Relaxed structures: amorphous AlErO3 on GaN

The learned potential PET-MAD made the insulator by melting and quenching. DFT then relaxed each cell, the stacks only partly.

A periodic stack with two interfaces, and hydrogen caps where the channel is cut (Al23Er23Ga120H18N120O78), relaxed in r2SCAN:
382
Lattice="9.5674 5.5237 0 -9.5674 5.5237 0 0 0 46.2714" pbc="T T T"
Ga 1.629 8.291 0.034
Ga 4.786 8.26 0
Ga 0.004 11.039 0.049
Ga -3.124 5.44 0.084
Ga -6.352 5.538 0.066
Ga -4.755 8.212 0.123
N 0.061 1.844 0.567
N 3.182 1.845 0.65
N -1.495 4.564 0.616
N -3.13 7.302 0.637
N 3.208 7.331 0.613
N 6.426 7.336 0.562
N 0.026 7.369 0.624
N -1.583 10.086 0.61
N 1.663 4.535 0.665
N -7.956 4.607 0.682
N -4.765 4.582 0.662
N 4.82 4.562 0.659
Ga 0.015 1.854 2.55
Ga -3.176 1.837 2.555
Ga 3.173 1.85 2.591
Ga -7.973 4.603 2.613
Ga -4.785 4.601 2.608
Ga -1.57 4.594 2.578
Ga 1.606 4.586 2.581
Ga 4.786 4.604 2.596
Ga -3.175 7.359 2.601
Ga 0 7.366 2.576
Ga 3.19 7.357 2.584
Ga -1.597 10.118 2.578
N 0 0 3.237
N -4.784 2.762 3.237
N -1.595 2.762 3.237
N 1.595 2.762 3.237
N 4.784 2.762 3.237
N -6.378 5.524 3.237
N -3.189 5.524 3.237
N 0 5.524 3.237
N 3.189 5.524 3.237
N 6.378 5.524 3.237
N -1.595 8.286 3.237
N 1.595 8.286 3.237
Ga 0 0 5.194
Ga -4.784 2.762 5.194
Ga -1.595 2.762 5.194
Ga 1.595 2.762 5.194
Ga 4.784 2.762 5.194
Ga -6.378 5.524 5.194
Ga -3.189 5.524 5.194
Ga 0 5.524 5.194
Ga 3.189 5.524 5.194
Ga 6.378 5.524 5.194
Ga -1.595 8.286 5.194
Ga 1.595 8.286 5.194
N -3.189 1.841 5.834
N 0 1.841 5.834
N 3.189 1.841 5.834
N -7.973 4.603 5.834
N -4.784 4.603 5.834
N -1.595 4.603 5.834
N 1.595 4.603 5.834
N 4.784 4.603 5.834
N 7.973 4.603 5.834
N -3.189 7.365 5.834
N 0 7.365 5.834
N 3.189 7.365 5.834
Ga -3.189 1.841 7.792
Ga 0 1.841 7.792
Ga 3.189 1.841 7.792
Ga -7.973 4.603 7.792
Ga -4.784 4.603 7.792
Ga -1.595 4.603 7.792
Ga 1.595 4.603 7.792
Ga 4.784 4.603 7.792
Ga 7.973 4.603 7.792
Ga -3.189 7.365 7.792
Ga 0 7.365 7.792
Ga 3.189 7.365 7.792
N 0 0 8.432
N -4.784 2.762 8.432
N -1.595 2.762 8.432
N 1.595 2.762 8.432
N 4.784 2.762 8.432
N -6.378 5.524 8.432
N -3.189 5.524 8.432
N 0 5.524 8.432
N 3.189 5.524 8.432
N 6.378 5.524 8.432
N -1.595 8.286 8.432
N 1.595 8.286 8.432
Ga 0 0 10.389
Ga -4.784 2.762 10.389
Ga -1.595 2.762 10.389
Ga 1.595 2.762 10.389
Ga 4.784 2.762 10.389
Ga -6.378 5.524 10.389
Ga -3.189 5.524 10.389
Ga 0 5.524 10.389
Ga 3.189 5.524 10.389
Ga 6.378 5.524 10.389
Ga -1.595 8.286 10.389
Ga 1.595 8.286 10.389
N -3.189 1.841 11.029
N 0 1.841 11.029
N 3.189 1.841 11.029
N -7.973 4.603 11.029
N -4.784 4.603 11.029
N -1.595 4.603 11.029
N 1.595 4.603 11.029
N 4.784 4.603 11.029
N 7.973 4.603 11.029
N -3.189 7.365 11.029
N 0 7.365 11.029
N 3.189 7.365 11.029
H -3.189 1.841 12.049
H 0 1.841 12.049
H 3.189 1.841 12.049
H -7.973 4.603 12.049
H -1.595 4.603 12.049
H 4.784 4.603 12.049
H -3.189 7.365 12.049
H 0 7.365 12.049
H 3.189 7.365 12.049
H -3.189 1.841 16.009
H 0 1.841 16.009
H 3.189 1.841 16.009
H -7.973 4.603 16.009
H -1.595 4.603 16.009
H 4.784 4.603 16.009
H -3.189 7.365 16.009
H 0 7.365 16.009
H 3.189 7.365 16.009
N -3.189 1.841 17.029
N 0 1.841 17.029
N 3.189 1.841 17.029
N -7.973 4.603 17.029
N -4.784 4.603 17.029
N -1.595 4.603 17.029
N 1.595 4.603 17.029
N 4.784 4.603 17.029
N 7.973 4.603 17.029
N -3.189 7.365 17.029
N 0 7.365 17.029
N 3.189 7.365 17.029
Ga 0 0 17.669
Ga -4.784 2.762 17.669
Ga -1.595 2.762 17.669
Ga 1.595 2.762 17.669
Ga 4.784 2.762 17.669
Ga -6.378 5.524 17.669
Ga -3.189 5.524 17.669
Ga 0 5.524 17.669
Ga 3.189 5.524 17.669
Ga 6.378 5.524 17.669
Ga -1.595 8.286 17.669
Ga 1.595 8.286 17.669
N 0 0 19.626
N -4.784 2.762 19.626
N -1.595 2.762 19.626
N 1.595 2.762 19.626
N 4.784 2.762 19.626
N -6.378 5.524 19.626
N -3.189 5.524 19.626
N 0 5.524 19.626
N 3.189 5.524 19.626
N 6.378 5.524 19.626
N -1.595 8.286 19.626
N 1.595 8.286 19.626
Ga -3.189 1.841 20.266
Ga 0 1.841 20.266
Ga 3.189 1.841 20.266
Ga -7.973 4.603 20.266
Ga -4.784 4.603 20.266
Ga -1.595 4.603 20.266
Ga 1.595 4.603 20.266
Ga 4.784 4.603 20.266
Ga 7.973 4.603 20.266
Ga -3.189 7.365 20.266
Ga 0 7.365 20.266
Ga 3.189 7.365 20.266
N -3.189 1.841 22.223
N 0 1.841 22.223
N 3.189 1.841 22.223
N -7.973 4.603 22.223
N -4.784 4.603 22.223
N -1.595 4.603 22.223
N 1.595 4.603 22.223
N 4.784 4.603 22.223
N 7.973 4.603 22.223
N -3.189 7.365 22.223
N 0 7.365 22.223
N 3.189 7.365 22.223
Ga 0 0 22.863
Ga -4.784 2.762 22.863
Ga -1.595 2.762 22.863
Ga 1.595 2.762 22.863
Ga 4.784 2.762 22.863
Ga -6.378 5.524 22.863
Ga -3.189 5.524 22.863
Ga 0 5.524 22.863
Ga 3.189 5.524 22.863
Ga 6.378 5.524 22.863
Ga -1.595 8.286 22.863
Ga 1.595 8.286 22.863
N 0 0 24.82
N -4.784 2.762 24.82
N -1.595 2.762 24.82
N 1.595 2.762 24.82
N 4.784 2.762 24.82
N -6.378 5.524 24.82
N -3.189 5.524 24.82
N 0 5.524 24.82
N 3.189 5.524 24.82
N 6.378 5.524 24.82
N -1.595 8.286 24.82
N 1.595 8.286 24.82
Ga 4.767 4.592 25.418
Ga 3.179 1.837 25.481
Ga -3.193 1.868 25.467
Ga 0.006 1.855 25.496
Ga -4.793 4.612 25.483
Ga -1.597 4.614 25.462
Ga 1.599 4.608 25.513
Ga -3.179 7.365 25.487
Ga -0.012 7.363 25.465
Ga 3.182 7.365 25.472
Ga -1.582 10.122 25.466
Ga 1.578 10.132 25.485
N 4.76 4.587 27.346
N 3.151 1.833 27.424
N -0.018 1.923 27.447
N -4.843 4.633 27.434
N -1.625 4.646 27.388
N -3.169 7.377 27.434
N -0.076 7.369 27.396
N 3.142 7.395 27.402
N 1.472 10.155 27.436
N -3.226 1.896 27.513
N 7.932 4.646 27.461
N 1.613 4.651 27.493
Ga 6.303 5.545 27.807
Ga -4.793 8.263 28.018
Ga 1.493 8.274 28.006
Ga -1.595 2.866 28.089
Ga -6.468 5.525 28.073
Ga -3.232 5.531 28.079
Ga -0.024 5.539 28.063
Ga 3.24 5.582 28.132
Ga 4.694 8.333 28.112
Ga -0.088 0.103 28.153
Ga 1.605 2.805 28.165
Ga -1.612 8.323 28.154
O 3.892 5.559 29.834
O -4.704 8.204 29.808
O -0.43 0.566 29.949
O -1.588 3.229 29.944
O -6.848 5.215 29.886
O -3.232 5.388 29.905
O -0.245 5.643 29.908
O 1.377 8.124 29.854
O 4.313 8.397 29.918
O 1.806 2.77 29.986
O -1.337 8.527 29.993
Al 2.766 9.07 30.473
Al -1.734 4.923 30.813
Al -0.261 7.245 30.767
Al -1.377 1.789 30.901
Er 3.474 3.776 31.068
Er 1.483 0.93 31.241
O 6.744 6.372 31.241
Er -3.837 6.966 31.353
Er 4.604 6.984 31.554
Er 7.732 4.48 31.719
O -1.743 6.566 31.659
O -6.259 7.308 32.097
O -0.221 2.019 32.249
O 2.853 8.807 32.175
O 0.372 10.228 32.246
O 5.774 3.483 32.266
O 0.692 7.244 32.305
O 3.153 5.536 32.395
O -1.967 4.069 32.535
Al 1.256 8.859 32.926
Al 1.603 5.946 33.108
O -4.393 5.72 33.179
O -4.297 2.615 33.406
Al -0.524 3.341 33.407
Al -3.513 4.215 33.536
O 0.84 4.447 33.707
Al -5.869 6.629 33.653
O 7.659 4.731 33.906
O -7.173 5.717 34.335
Er 5.839 3.773 34.401
O 2.138 6.712 34.609
O 0.711 9.002 34.594
O 3.918 2.525 34.726
Er 9.456 5.573 34.741
O -0.941 2.455 34.901
O 4.517 5.211 35.186
Er 4.36 7.362 35.193
O -3.125 4.311 35.264
Er 2.582 4.596 35.705
Al 1.498 7.943 35.774
Al -2.244 2.96 35.977
Al -6.821 5.09 35.981
O 3.02 8.878 36.056
O -3.469 7.894 36.318
Al -5.277 7.697 36.429
O 6.127 7.258 36.49
O -8.392 5.488 36.596
O -5.418 5.962 36.659
O 8.255 5.522 36.871
O 2.441 6.257 37.05
O 0.271 7.785 37.053
O 3.109 3.114 37.316
Er -3.276 5.636 37.271
O -2.006 3.804 37.52
Al 6.709 6.036 37.621
Er -1.78 8.745 37.58
Al 0.236 0.355 38.014
Al 1.09 6.563 38.072
O 0.173 2.137 38.332
O 6.086 4.522 38.277
O -1.979 6.886 38.501
Al -0.667 3.614 38.604
O 0.31 5.068 38.569
O -7.865 5.772 39.214
O 6.91 6.856 39.213
O -0.685 10.276 39.239
Er 2.22 2.282 39.257
O -3.986 5.108 39.306
O 1.234 7.393 39.68
Er -3.552 3.165 40.027
O -5.27 7.623 39.968
O -1.356 3.812 40.244
Er 4.933 4.162 40.19
Al 7.768 5.721 40.273
Er -0.922 6.076 40.278
O 3.186 5.33 40.406
Er 1.112 9.619 40.42
Al -4.247 6.322 40.548
O 3.832 8.368 40.501
Al 2.743 6.973 40.587
O 6.665 4.773 41.259
O -2.692 6.828 41.281
O 1.588 2.793 41.431
O -0.923 0.943 41.617
O -0.308 8.886 41.892
Er -0.458 2.988 42.149
O -3.447 3.388 42.145
O 0.086 5.355 42.059
O -4.944 5.862 42.147
O -7.541 4.919 42.253
O 2.372 7.166 42.309
O 4.189 3.673 42.371
Er -5.764 3.53 42.612
Er 2.153 4.83 42.764
Er -6.585 7.224 42.795
Er 8.028 4.766 42.992
Er -3.258 6.891 43.334
Er 0.346 7.324 43.27
Al -3.113 3.503 43.843
Al 4.827 4.25 43.9
Al -8.028 4.801 43.94
O 1.71 2.877 44.185
O -1.583 2.784 44.271
O -1.586 8.088 44.297
O -4.656 2.905 44.439
O 6.32 5.052 44.38
O 0.007 10.95 44.446
O -3.036 5.166 44.492
O 3.529 5.256 44.458
O -6.595 5.638 44.509
O -4.69 8.086 44.522
O 1.681 8.658 44.464
O 0.749 5.699 44.565
Ga 1.648 2.777 46.055
Ga -1.507 2.735 46.167
Ga 0.13 5.504 46.246
Ga 6.39 5.468 46.232
Ga -1.566 8.244 46.19
Ga 3.199 5.478 46.251

A periodic stack with two interfaces, and hydrogen caps where the channel is cut (Al23Er23Ga120H18N120O78), relaxed in r2SCAN:
382
Lattice="9.5674 5.5237 0 -9.5674 5.5237 0 0 0 46.1107" pbc="T T T"
Ga -1.581 2.735 0.027
Ga -3.17 5.428 0.032
Ga 3.207 5.486 0.03
Ga 0.011 11.039 0.001
Ga 4.779 2.762 0.072
Ga 1.58 8.28 0.093
N -7.953 4.618 0.61
N -4.799 4.561 0.612
N 1.622 4.557 0.62
N -6.363 7.312 0.607
N -3.14 7.333 0.567
N 3.202 7.346 0.65
N 6.369 7.345 0.583
N -1.584 10.101 0.615
N 0.005 1.82 0.669
N -1.566 4.562 0.65
N 4.811 4.603 0.666
N 0.024 7.296 0.664
Ga 0.001 1.84 2.598
Ga -7.966 4.615 2.572
Ga -4.796 4.597 2.568
Ga -1.586 4.599 2.591
Ga 1.595 4.597 2.571
Ga 4.789 4.609 2.604
Ga -0.001 7.349 2.598
Ga -6.383 7.351 2.569
Ga -3.176 7.361 2.561
Ga 3.196 7.363 2.593
Ga 6.373 7.365 2.565
Ga -1.594 10.124 2.575
N 0 0 3.237
N -4.784 2.762 3.237
N -1.595 2.762 3.237
N 1.595 2.762 3.237
N 4.784 2.762 3.237
N -6.378 5.524 3.237
N -3.189 5.524 3.237
N 0 5.524 3.237
N 3.189 5.524 3.237
N 6.378 5.524 3.237
N -1.595 8.286 3.237
N 1.595 8.286 3.237
Ga 0 0 5.194
Ga -4.784 2.762 5.194
Ga -1.595 2.762 5.194
Ga 1.595 2.762 5.194
Ga 4.784 2.762 5.194
Ga -6.378 5.524 5.194
Ga -3.189 5.524 5.194
Ga 0 5.524 5.194
Ga 3.189 5.524 5.194
Ga 6.378 5.524 5.194
Ga -1.595 8.286 5.194
Ga 1.595 8.286 5.194
N -3.189 1.841 5.835
N 0 1.841 5.835
N 3.189 1.841 5.835
N -7.973 4.603 5.835
N -4.784 4.603 5.835
N -1.595 4.603 5.835
N 1.595 4.603 5.835
N 4.784 4.603 5.835
N 7.973 4.603 5.835
N -3.189 7.365 5.835
N 0 7.365 5.835
N 3.189 7.365 5.835
Ga -3.189 1.841 7.792
Ga 0 1.841 7.792
Ga 3.189 1.841 7.792
Ga -7.973 4.603 7.792
Ga -4.784 4.603 7.792
Ga -1.595 4.603 7.792
Ga 1.595 4.603 7.792
Ga 4.784 4.603 7.792
Ga 7.973 4.603 7.792
Ga -3.189 7.365 7.792
Ga 0 7.365 7.792
Ga 3.189 7.365 7.792
N 0 0 8.432
N -4.784 2.762 8.432
N -1.595 2.762 8.432
N 1.595 2.762 8.432
N 4.784 2.762 8.432
N -6.378 5.524 8.432
N -3.189 5.524 8.432
N 0 5.524 8.432
N 3.189 5.524 8.432
N 6.378 5.524 8.432
N -1.595 8.286 8.432
N 1.595 8.286 8.432
Ga 0 0 10.389
Ga -4.784 2.762 10.389
Ga -1.595 2.762 10.389
Ga 1.595 2.762 10.389
Ga 4.784 2.762 10.389
Ga -6.378 5.524 10.389
Ga -3.189 5.524 10.389
Ga 0 5.524 10.389
Ga 3.189 5.524 10.389
Ga 6.378 5.524 10.389
Ga -1.595 8.286 10.389
Ga 1.595 8.286 10.389
N -3.189 1.841 11.029
N 0 1.841 11.029
N 3.189 1.841 11.029
N -7.973 4.603 11.029
N -4.784 4.603 11.029
N -1.595 4.603 11.029
N 1.595 4.603 11.029
N 4.784 4.603 11.029
N 7.973 4.603 11.029
N -3.189 7.365 11.029
N 0 7.365 11.029
N 3.189 7.365 11.029
H -3.189 1.841 12.049
H 0 1.841 12.049
H 3.189 1.841 12.049
H -7.973 4.603 12.049
H -1.595 4.603 12.049
H 4.784 4.603 12.049
H -3.189 7.365 12.049
H 0 7.365 12.049
H 3.189 7.365 12.049
H -3.189 1.841 16.009
H 0 1.841 16.009
H 3.189 1.841 16.009
H -7.973 4.603 16.009
H -1.595 4.603 16.009
H 4.784 4.603 16.009
H -3.189 7.365 16.009
H 0 7.365 16.009
H 3.189 7.365 16.009
N -3.189 1.841 17.029
N 0 1.841 17.029
N 3.189 1.841 17.029
N -7.973 4.603 17.029
N -4.784 4.603 17.029
N -1.595 4.603 17.029
N 1.595 4.603 17.029
N 4.784 4.603 17.029
N 7.973 4.603 17.029
N -3.189 7.365 17.029
N 0 7.365 17.029
N 3.189 7.365 17.029
Ga 0 0 17.669
Ga -4.784 2.762 17.669
Ga -1.595 2.762 17.669
Ga 1.595 2.762 17.669
Ga 4.784 2.762 17.669
Ga -6.378 5.524 17.669
Ga -3.189 5.524 17.669
Ga 0 5.524 17.669
Ga 3.189 5.524 17.669
Ga 6.378 5.524 17.669
Ga -1.595 8.286 17.669
Ga 1.595 8.286 17.669
N 0 0 19.626
N -4.784 2.762 19.626
N -1.595 2.762 19.626
N 1.595 2.762 19.626
N 4.784 2.762 19.626
N -6.378 5.524 19.626
N -3.189 5.524 19.626
N 0 5.524 19.626
N 3.189 5.524 19.626
N 6.378 5.524 19.626
N -1.595 8.286 19.626
N 1.595 8.286 19.626
Ga -3.189 1.841 20.266
Ga 0 1.841 20.266
Ga 3.189 1.841 20.266
Ga -7.973 4.603 20.266
Ga -4.784 4.603 20.266
Ga -1.595 4.603 20.266
Ga 1.595 4.603 20.266
Ga 4.784 4.603 20.266
Ga 7.973 4.603 20.266
Ga -3.189 7.365 20.266
Ga 0 7.365 20.266
Ga 3.189 7.365 20.266
N -3.189 1.841 22.223
N 0 1.841 22.223
N 3.189 1.841 22.223
N -7.973 4.603 22.223
N -4.784 4.603 22.223
N -1.595 4.603 22.223
N 1.595 4.603 22.223
N 4.784 4.603 22.223
N 7.973 4.603 22.223
N -3.189 7.365 22.223
N 0 7.365 22.223
N 3.189 7.365 22.223
Ga 0 0 22.863
Ga -4.784 2.762 22.863
Ga -1.595 2.762 22.863
Ga 1.595 2.762 22.863
Ga 4.784 2.762 22.863
Ga -6.378 5.524 22.863
Ga -3.189 5.524 22.863
Ga 0 5.524 22.863
Ga 3.189 5.524 22.863
Ga 6.378 5.524 22.863
Ga -1.595 8.286 22.863
Ga 1.595 8.286 22.863
N 0 0 24.82
N -4.784 2.762 24.82
N -1.595 2.762 24.82
N 1.595 2.762 24.82
N 4.784 2.762 24.82
N -6.378 5.524 24.82
N -3.189 5.524 24.82
N 0 5.524 24.82
N 3.189 5.524 24.82
N 6.378 5.524 24.82
N -1.595 8.286 24.82
N 1.595 8.286 24.82
Ga 3.187 1.846 25.448
Ga 1.592 10.119 25.439
Ga -3.183 1.872 25.502
Ga -0.008 1.853 25.475
Ga -4.781 4.6 25.466
Ga -1.594 4.602 25.498
Ga 1.6 4.6 25.458
Ga 4.777 4.603 25.474
Ga 7.96 4.609 25.469
Ga -3.188 7.37 25.474
Ga -0.012 7.381 25.495
Ga 3.198 7.376 25.492
N 3.17 1.848 27.385
N -0.02 1.868 27.435
N -4.792 4.639 27.415
N 1.607 4.601 27.393
N 4.749 4.614 27.434
N 7.913 4.678 27.423
N -3.203 7.397 27.429
N 1.576 10.109 27.382
N -3.173 1.975 27.464
N -1.59 4.647 27.483
N -0.057 7.44 27.479
N 3.21 7.414 27.473
Ga -0.008 0.012 27.962
Ga -6.413 5.542 27.958
Ga -3.211 5.566 28.047
Ga 0.043 5.558 28.034
Ga 6.293 5.632 28.033
Ga 1.591 2.755 28.062
Ga 4.751 2.754 28.063
Ga 3.167 5.557 28.064
Ga 1.583 8.283 28.085
Ga -1.688 8.391 28.15
Ga -4.771 2.842 28.196
Ga -1.546 2.828 28.222
O -6.505 5.225 29.802
O 0.299 5.614 29.83
O 6.079 6.027 29.802
O 0.133 10.864 29.809
O 1.675 2.579 29.895
O -3.384 5.561 29.932
O 3.015 5.685 29.919
O -4.965 8.11 29.901
O -2.17 8.777 29.932
O 1.596 8.297 30.028
O -1.154 3.03 30.088
O -4.787 3.178 30.088
Al 1.559 10.057 30.493
Al -4.925 4.915 30.609
Er 7.746 5.367 30.911
Al 1.451 6.593 30.851
Al 0.285 2.457 31.017
Al -3.535 8.24 30.958
Er 3.133 3.858 31.099
Er -1.502 5.261 31.137
Er 4.784 6.935 31.431
O 5.273 4.04 31.905
O 0.041 6.816 31.935
O 1.124 3.571 32.143
O -0.404 1.275 32.207
O -8.033 4.948 32.181
O -5.285 5.735 32.162
O -2.642 7.174 32.15
O 2.728 6.172 32.252
O 6.563 6.371 32.468
O -1.188 9.561 32.638
Al -1.073 7.793 32.79
O -2.389 4.498 32.883
O -4.674 2.77 33.226
Al -6.793 5.707 33.168
Al -0.115 10.907 33.368
Er -2.232 2.465 33.808
Er -3.794 5.942 33.841
Al 1.167 3.214 33.887
Er 6.289 4.617 33.861
O 2.092 1.637 34.002
Al 2.797 6.029 34.022
O -4.137 8.138 34.429
O -0.685 7.447 34.489
O -0.393 3.444 34.614
O 2.274 4.434 34.591
O -5.941 4.931 34.553
O 4.473 5.824 34.6
O 8.123 5.769 34.582
Al 3.896 8.693 34.565
O 0.934 10.169 34.6
O 2.256 7.681 34.71
Al 0.615 8.5 35.058
Er 4.098 3.508 35.831
O -3.06 4.78 35.75
Er -0.826 5.426 36.001
Er -7.386 5.991 36.163
O 4.399 8.183 36.166
Al 5.033 6.417 36.272
O -2.862 1.734 36.353
O 5.935 4.76 36.356
O -5.594 7.112 36.659
Er 8.094 5.419 36.782
O 0.406 8.819 36.758
Al -2.857 3.405 36.956
O 0.306 1.1 37.076
O -1.126 3.709 37.328
O 0.834 6.219 37.282
Er 2.47 8.171 37.319
O 3.594 5.965 37.37
O -1.972 6.731 37.413
O 1.786 3.474 37.68
Er -3.99 6.125 37.678
Al 0.19 2.674 37.837
O -6.914 4.747 37.803
Al 2.083 5.183 37.962
O -3.695 4.046 38.383
Er -0.465 7.719 38.586
O -1.041 9.972 38.926
O 1.673 8.212 39.322
O -4.188 7.308 39.547
O -2.576 1.758 39.609
O 0.055 2.316 39.564
Er -8.285 4.877 39.607
O 2.135 5.261 39.706
Al -3.542 3.217 39.935
Er 1.779 3.319 40.489
Er 6.992 5.281 40.485
Er 3.296 6.975 40.472
O -7.025 6.455 40.679
O -1.166 7.271 40.664
O -5.061 3.277 40.805
Al -2.881 7.436 40.771
Al -1.201 2.464 40.884
Al -5.403 7.104 40.909
O 4.987 5.756 41.139
O -2.472 3.706 41.281
O 3.612 3.086 41.619
O 0.868 9.948 41.712
O -4.023 6.331 41.815
O -3.055 8.89 41.789
O -1.436 0.946 41.882
O 0.19 3.153 41.94
O 2.249 7.119 42.209
Er 0.286 8.11 42.602
Er -4.178 4.18 42.734
Er 4.714 4.543 42.906
Er -7.962 6.124 42.96
Al 0.033 3.524 43.645
Al 7.961 6.383 43.63
Er -3.125 7.327 43.616
Al 3.01 7.31 43.774
O -6.34 5.46 44.077
O 4.505 8.231 44.141
O -0.129 0.086 44.248
O -1.445 2.569 44.233
O 0.003 5.148 44.231
O 6.5 5.573 44.176
O -1.268 8.119 44.22
O 1.399 2.547 44.251
O -3.23 5.311 44.305
O 3.385 5.668 44.295
O 4.902 2.934 44.368
O 1.613 8.167 44.387
Ga -6.342 5.487 45.935
Ga 0.026 5.477 46.024
Ga 4.769 8.261 46.042
Ga 1.616 2.707 46.083
Ga 6.379 5.486 46.051
Ga -1.483 8.268 46.073
